Relaxed crystal structures

Ca6N3ClF2 (P-3m1), relaxed in r2SCAN:
{"group": "P-3m1", "cell": {"a": 3.561, "c": 17.965}, "sites": [["Ca", "2c", 0, 0, 0.246], ["Ca", "2d", "1/3", "2/3", 0.0689], ["Ca", "2d", "1/3", "2/3", 0.6161], ["N", "1a", 0, 0, 0], ["N", "2d", "1/3", "2/3", 0.315], ["Cl", "1b", 0, 0, 0.5], ["F", "2d", "1/3", "2/3", 0.8425]]}

CaBeAsF (P4/nmm), relaxed in r2SCAN:
{"group": "P4/nmm", "origin": 2, "cell": {"a": 3.791, "c": 8.629}, "sites": [["Ca", "2c", 0.25, 0.25, 0.3459], ["Be", "2a", 0.75, 0.25, 0], ["As", "2c", 0.25, 0.25, 0.8433], ["F", "2b", 0.75, 0.25, 0.5]]}

MgBeO2 (P3121), relaxed in r2SCAN:
{"group": "P3_121", "cell": {"a": 4.704, "c": 5.427}, "sites": [["Mg", "3a", 0.3503, 0, "1/3"], ["Be", "3b", 0.416, 0, "5/6"], ["O", "6c", 0.0894, 0.6871, 0.936]]}

Ca6N3I2F (P-3m1), relaxed in r2SCAN:
{"group": "P-3m1", "cell": {"a": 3.723, "c": 20.135}, "sites": [["Ca", "2c", 0, 0, 0.3042], ["Ca", "2d", "1/3", "2/3", 0.0599], ["Ca", "2d", "1/3", "2/3", 0.5762], ["N", "1a", 0, 0, 0], ["N", "2d", "1/3", "2/3", 0.3641], ["I", "2d", "1/3", "2/3", 0.818], ["F", "1b", 0, 0, 0.5]]}
